Relaxed structures from a DFT study of MgCp2 adsorbed on fluorinated monoclinic HfO2(-111), with 18.3 F per nm²

They can include metastable forms and reference structures, such as a clean host or a free molecule. Learned potentials proposed many of the starting structures, and made any amorphous part.

A slab (C10F48H10Hf36MgO48), relaxed in r2SCAN+rVV10 with the first 48 atoms held:
153
Lattice="11.8704 0 0 -4.9449 11.0328 0 0 0 32" pbc="T T F"
F 9.338 1.95 5.002
F 3.736 5.632 5
F -1.868 9.308 5
F 0.893 5.012 5.549
F 6.496 1.331 5.55
F 7.156 8.689 5.55
F 2.478 2.905 5.79
F 8.741 6.584 5.793
F 3.136 10.257 5.793
F -0.059 2.375 5.91
F 6.208 6.051 5.912
F 0.603 9.726 5.913
F 7.902 3.656 6.112
F 2.297 7.333 6.113
F -3.308 11.009 6.113
F 10.588 0.273 6.436
F 4.982 3.952 6.436
F -0.624 7.63 6.437
O 4.238 0.622 6.831
Hf 9.644 2.478 6.787
O -1.368 4.301 6.831
Hf 4.039 6.155 6.787
O 4.898 7.978 6.832
Hf -1.566 9.832 6.787
Hf 6.326 0.195 7.047
Hf 0.721 3.875 7.045
Hf 6.986 7.552 7.046
Hf 3.796 2.488 7.232
Hf -1.809 6.166 7.234
Hf 4.457 9.844 7.234
F 8.348 0.873 7.5
F 2.743 4.551 7.499
F -2.862 8.229 7.502
Hf 0.484 0.349 7.714
Hf 6.749 4.027 7.713
Hf 1.143 7.705 7.713
F 1.806 2.053 7.871
O 5.873 2.157 7.941
F 8.072 5.729 7.873
O 0.267 5.835 7.941
F 2.467 9.407 7.875
O 6.533 9.512 7.942
O -0.677 2.062 8.205
O 5.588 5.74 8.205
O -0.017 9.419 8.206
O 8.494 3.226 8.455
O 2.889 6.904 8.455
O -2.716 10.583 8.455
O 3.801 2.918 9.209
O -1.794 6.599 9.157
O 4.473 10.288 9.166
O 6.603 0.243 9.513
O 0.987 3.816 9.485
O 7.288 7.55 9.468
O 0.215 0.253 9.814
O 6.494 3.934 9.813
O 0.854 7.629 9.798
Hf -0.067 5.628 10.066
Hf 6.153 9.32 10.084
Hf 5.468 2.016 10.153
O 4.892 7.753 10.185
O 4.195 0.439 10.268
Hf -0.278 2.307 10.298
O -1.402 4.09 10.257
Hf 5.961 5.984 10.27
Hf 0.386 9.688 10.296
Hf 8.544 3.477 10.496
Hf 2.911 7.135 10.499
Hf -2.677 10.829 10.499
O 9.635 1.691 10.566
O 4.055 5.356 10.562
O -1.559 9.035 10.584
Hf 8.352 0.115 10.722
Hf -2.845 7.469 10.682
Hf 2.743 3.815 10.826
O 8.001 5.541 11.029
O 2.404 9.22 10.963
O 1.75 1.809 11.059
O 1.671 5.587 11.142
O -3.97 9.237 11.333
O 7.259 1.949 11.397
O -1.2 6.46 11.607
O 5.08 10.159 11.621
O 4.508 2.933 11.756
O 0.49 10.098 12.338
O -0.216 2.703 12.368
O 5.961 6.175 12.392
O 3.515 7.589 12.48
O 8.888 3.743 12.648
O -2.305 10.977 12.602
F 0.752 7.599 12.768
F 0.107 0.044 12.927
O -3.174 7.305 12.875
O 3.057 10.984 12.884
O 2.351 3.524 12.95
Hf 7.768 5.489 13.105
Hf 2.174 9.076 13.082
Hf 1.503 1.688 13.161
F 6.47 3.753 13.413
F 0.132 5.121 13.373
Hf -1.075 7.012 13.499
F 6.208 8.654 13.466
F 5.63 1.391 13.599
Hf 7.722 1.962 13.628
Hf -3.56 9.322 13.598
Hf 5.075 10.636 13.596
O 9.74 1.543 13.746
Hf 4.316 3.386 13.787
Hf 4.783 6.991 13.899
O -1.524 8.899 13.925
Hf -1.272 3.377 13.971
Hf -0.632 10.724 13.988
O 3.802 5.287 14.183
F 3.337 1.636 14.291
F -2.216 5.482 14.341
F 3.878 9.162 14.421
F 2.402 7.251 14.624
F 0.229 2.065 14.714
F 6.676 6.047 14.72
F 1.094 9.629 14.7
F -3.221 10.945 14.79
F 8.705 3.321 15.031
Hf 1.705 5.313 14.977
F 0.056 6.752 15.196
F 8.061 8.382 15.241
F 7.521 1.006 15.272
F 6.023 10.48 15.266
F 5.191 3.183 15.491
F 2.427 3.587 15.509
F -0.154 4.26 15.526
F 4.85 7.383 15.889
F -0.655 10.908 15.876
H 4.33 5.317 16.808
H 2.039 7.107 16.856
C 2.162 6.048 17.104
H 3.635 10.447 17.312
C 3.455 5.399 17.448
Mg 4.281 7.51 17.722
H 6.189 9.816 17.844
C 1.199 5.468 18.006
H 0.172 5.796 18.081
C 3.975 9.768 18.082
C 3.174 4.428 18.397
C 5.324 9.446 18.375
H 3.884 3.689 18.741
C 1.806 4.48 18.75
H 2.067 9.119 19.042
C 3.145 9.064 18.995
H 1.32 3.84 19.471
C 5.329 8.536 19.465
H 6.206 8.125 19.945
C 3.979 8.303 19.852
H 3.65 7.669 20.662

A slab (C10F48H10Hf36MgO48), relaxed in r2SCAN+rVV10 with the first 48 atoms held:
153
Lattice="11.8704 0 0 -4.9449 11.0328 0 0 0 32" pbc="T T F"
F 9.338 1.95 5.002
F 3.736 5.632 5
F -1.868 9.308 5
F 0.893 5.012 5.549
F 6.496 1.331 5.55
F 7.156 8.689 5.55
F 2.478 2.905 5.79
F 8.741 6.584 5.793
F 3.136 10.257 5.793
F -0.059 2.375 5.91
F 6.208 6.051 5.912
F 0.603 9.726 5.913
F 7.902 3.656 6.112
F 2.297 7.333 6.113
F -3.308 11.009 6.113
F 10.588 0.273 6.436
F 4.982 3.952 6.436
F -0.624 7.63 6.437
O 4.238 0.622 6.831
Hf 9.644 2.478 6.787
O -1.368 4.301 6.831
Hf 4.039 6.155 6.787
O 4.898 7.978 6.832
Hf -1.566 9.832 6.787
Hf 6.326 0.195 7.047
Hf 0.721 3.875 7.045
Hf 6.986 7.552 7.046
Hf 3.796 2.488 7.232
Hf -1.809 6.166 7.234
Hf 4.457 9.844 7.234
F 8.348 0.873 7.5
F 2.743 4.551 7.499
F -2.862 8.229 7.502
Hf 0.484 0.349 7.714
Hf 6.749 4.027 7.713
Hf 1.143 7.705 7.713
F 1.806 2.053 7.871
O 5.873 2.157 7.941
F 8.072 5.729 7.873
O 0.267 5.835 7.941
F 2.467 9.407 7.875
O 6.533 9.512 7.942
O -0.677 2.062 8.205
O 5.588 5.74 8.205
O -0.017 9.419 8.206
O 8.494 3.226 8.455
O 2.889 6.904 8.455
O -2.716 10.583 8.455
O 3.812 2.921 9.183
O -1.792 6.611 9.185
O 4.46 10.254 9.163
O 6.624 0.211 9.486
O 0.987 3.919 9.513
O 7.263 7.504 9.468
O 0.2 0.268 9.799
O 6.486 3.913 9.827
O 0.876 7.606 9.822
Hf 5.468 1.978 10.134
Hf -0.123 5.674 10.127
Hf 6.203 9.311 10.058
O 4.216 0.412 10.201
Hf -0.294 2.323 10.282
O -1.419 4.104 10.269
Hf 5.98 5.98 10.29
O 4.892 7.77 10.281
Hf 0.383 9.674 10.301
O 9.605 1.671 10.521
Hf 8.534 3.448 10.484
O 4.027 5.371 10.514
Hf 2.943 7.16 10.51
Hf -2.681 10.822 10.508
O -1.529 9.036 10.57
Hf 8.347 0.083 10.703
Hf 2.769 3.81 10.745
Hf -2.854 7.499 10.753
O 1.731 1.88 10.938
O 8.044 5.495 11.009
O 2.426 9.194 11.028
O -3.922 9.259 11.166
O 7.216 1.854 11.415
O 1.65 5.613 11.376
O 5.132 10.238 11.581
O 4.454 2.869 11.706
O -1.254 6.494 11.705
O -0.296 2.578 12.337
O 6.016 6.158 12.36
O 0.501 10.096 12.35
O 2.783 0.253 12.527
O 8.807 3.557 12.617
O 3.361 7.42 12.604
F 0.279 0.031 12.919
O 2.345 3.632 12.873
F 0.724 7.495 12.874
O 3.122 10.906 12.927
Hf 1.474 1.773 13.026
O 8.506 7.247 12.977
Hf 7.731 5.335 13.063
F 6.268 8.64 13.147
Hf 2.173 9.068 13.166
F 6.375 3.614 13.367
F -0.071 4.916 13.381
Hf 5.246 10.609 13.5
F 5.501 1.407 13.628
Hf 7.677 1.853 13.578
Hf 1.93 5.723 13.642
O -1.617 8.914 13.607
Hf -1.243 6.997 13.679
Hf 4.288 3.348 13.76
O 3.96 5.291 13.769
Hf -0.779 10.696 13.892
O 9.71 1.423 13.956
Hf -1.369 3.298 14.079
Hf 5.001 7.013 14.059
F -2.352 5.324 14.276
Hf -3.734 8.88 14.308
F 3.104 1.786 14.422
F 4.142 9.099 14.392
F 0.372 2.156 14.688
F 6.584 5.633 14.702
F 2.348 7.437 14.724
F 0.94 9.559 14.681
F 8.416 3.231 14.943
F 6.544 10.247 15.04
F -2.8 10.524 15.007
F 0.056 6.633 15.086
F 1.872 4.64 15.214
F 7.274 0.893 15.3
F 6.768 7.868 15.317
F -2.61 7.627 15.405
F 4.576 0.199 15.787
F -1.045 3.799 15.871
H 4.499 4.592 15.94
F 4.538 6.786 15.881
C 4.716 3.524 16.076
H 6.929 3.796 16.422
C 6.009 3.321 16.716
H 2.684 2.861 16.823
H 3.343 9.119 16.765
Mg 6.169 0.343 16.947
C 3.755 2.862 16.966
H 0.807 8.318 17.053
C 2.623 9.541 17.451
C 1.29 9.1 17.62
C 5.84 2.55 17.841
C 4.427 2.263 17.991
C 2.878 10.554 18.411
H 8.763 0.034 18.562
H 6.611 2.341 18.57
C 0.716 9.841 18.681
H 3.987 1.693 18.797
H -0.288 9.727 19.064
C 1.701 10.729 19.177
H 6.519 0.383 20.001

A slab (C10F48H10Hf36MgO48), relaxed in r2SCAN+rVV10 with the first 48 atoms held:
153
Lattice="11.8704 0 0 -4.9449 11.0328 0 0 0 32" pbc="T T F"
F 9.338 1.95 5.002
F 3.736 5.632 5
F -1.868 9.308 5
F 0.893 5.012 5.549
F 6.496 1.331 5.55
F 7.156 8.689 5.55
F 2.478 2.905 5.79
F 8.741 6.584 5.793
F 3.136 10.257 5.793
F -0.059 2.375 5.91
F 6.208 6.051 5.912
F 0.603 9.726 5.913
F 7.902 3.656 6.112
F 2.297 7.333 6.113
F -3.308 11.009 6.113
F 10.588 0.273 6.436
F 4.982 3.952 6.436
F -0.624 7.63 6.437
O 4.238 0.622 6.831
Hf 9.644 2.478 6.787
O -1.368 4.301 6.831
Hf 4.039 6.155 6.787
O 4.898 7.978 6.832
Hf -1.566 9.832 6.787
Hf 6.326 0.195 7.047
Hf 0.721 3.875 7.045
Hf 6.986 7.552 7.046
Hf 3.796 2.488 7.232
Hf -1.809 6.166 7.234
Hf 4.457 9.844 7.234
F 8.348 0.873 7.5
F 2.743 4.551 7.499
F -2.862 8.229 7.502
Hf 0.484 0.349 7.714
Hf 6.749 4.027 7.713
Hf 1.143 7.705 7.713
F 1.806 2.053 7.871
O 5.873 2.157 7.941
F 8.072 5.729 7.873
O 0.267 5.835 7.941
F 2.467 9.407 7.875
O 6.533 9.512 7.942
O -0.677 2.062 8.205
O 5.588 5.74 8.205
O -0.017 9.419 8.206
O 8.494 3.226 8.455
O 2.889 6.904 8.455
O -2.716 10.583 8.455
O 3.814 2.917 9.165
O -1.795 6.586 9.18
O 4.472 10.266 9.177
O 6.604 0.205 9.487
O 0.995 3.88 9.476
O 7.269 7.564 9.5
O 0.216 0.245 9.819
O 6.476 3.93 9.817
O 0.869 7.607 9.817
Hf 5.508 1.972 10.087
Hf -0.098 5.649 10.097
Hf 6.148 9.337 10.113
O 4.204 0.421 10.254
Hf -0.296 2.308 10.286
O -1.39 4.096 10.274
Hf 5.98 5.997 10.312
O 4.867 7.776 10.267
Hf 0.37 9.67 10.297
O 9.624 1.689 10.511
Hf 8.527 3.474 10.51
Hf 2.926 7.148 10.515
O -1.584 9.035 10.539
Hf -2.672 10.825 10.498
O 4.038 5.362 10.552
Hf 8.361 0.131 10.733
Hf 2.744 3.808 10.705
Hf -2.857 7.463 10.728
O 1.761 1.85 10.979
O 8.024 5.525 11
O 2.426 9.205 10.98
O 7.241 1.907 11.345
O 1.646 5.579 11.326
O -3.967 9.254 11.368
O 4.418 2.848 11.627
O -1.169 6.521 11.665
O 5.114 10.241 11.663
O -0.288 2.484 12.342
O 0.403 9.955 12.336
O 6.042 6.309 12.365
O 2.612 0.027 12.604
O 8.909 3.716 12.582
O 3.293 7.396 12.611
O 2.361 3.614 12.842
F 6.392 3.763 12.905
O -3.216 7.267 12.888
F 0.826 7.433 12.9
O 3.011 10.984 12.863
Hf 1.474 1.758 13.069
Hf 7.752 5.417 13.115
Hf 2.14 9.123 13.065
F 0.161 0.013 13.166
F 5.474 1.234 13.312
F -0.068 4.846 13.296
F 6.15 8.683 13.447
Hf 4.413 3.29 13.563
Hf -1.117 6.95 13.614
Hf -3.589 9.253 13.612
Hf 7.494 1.946 13.724
Hf 1.956 5.589 13.739
Hf 5.04 10.676 13.666
O -1.547 8.837 13.842
O 4.048 5.176 13.902
O 9.547 1.546 13.951
Hf -1.413 3.318 14.017
Hf 4.867 7.021 14.06
Hf -0.74 10.678 14.053
F -2.292 5.441 14.346
F 3.234 1.804 14.362
F 3.847 9.159 14.378
F 0.368 2.223 14.683
F 6.618 5.852 14.714
F 0.989 9.495 14.679
F 8.172 3.522 14.831
F 0.317 6.474 14.944
F 2.768 7.03 14.933
F -2.84 10.679 14.914
F 5.721 2.892 15.009
F 7.339 0.81 15.234
F 1.87 4.415 15.234
F 7.926 8.298 15.21
F 5.978 10.487 15.326
F 4.539 0.181 15.834
F -1.258 3.662 15.868
F 5.153 7.49 15.865
H -1.976 9.16 16.614
H -2.853 6.622 16.756
C -1.389 8.308 16.92
C -1.855 6.961 17.001
C -0.074 8.349 17.444
H 0.553 9.226 17.504
C -0.825 6.181 17.59
H -0.856 5.116 17.757
C 0.273 7.035 17.853
H 1.227 6.73 18.258
Mg -1.5 7.734 19.187
H -3.781 9.556 19.965
H 7.719 6.931 20.402
C -3.073 8.884 20.426
C -3.268 7.497 20.656
C -1.791 9.234 20.923
H -1.352 10.221 20.909
C -2.106 6.991 21.294
C -1.193 8.064 21.459
H -1.951 5.971 21.614
H -0.222 8.005 21.927

The free adsorbate (C10H10Mg), relaxed in r2SCAN+rVV10:
21
C10H10Mg
Mg -0.007 0.002 0.002
C 1.592 1.679 -0.156
C 1.717 1.082 1.124
C 0.517 1.324 1.84
C -0.35 2.071 1.002
C 0.315 2.29 -0.231
H 2.343 1.679 -0.932
H 2.58 0.548 1.494
H 0.306 1.008 2.851
H -1.337 2.424 1.263
H -0.078 2.839 -1.075
C -1.155 -1.98 0.385
C -1.873 -1.246 -0.594
C -1.049 -1.125 -1.741
C 0.177 -1.784 -1.472
C 0.111 -2.313 -0.158
H -1.516 -2.251 1.366
H -2.876 -0.86 -0.488
H -1.314 -0.63 -2.664
H 1.01 -1.877 -2.153
H 0.885 -2.88 0.337
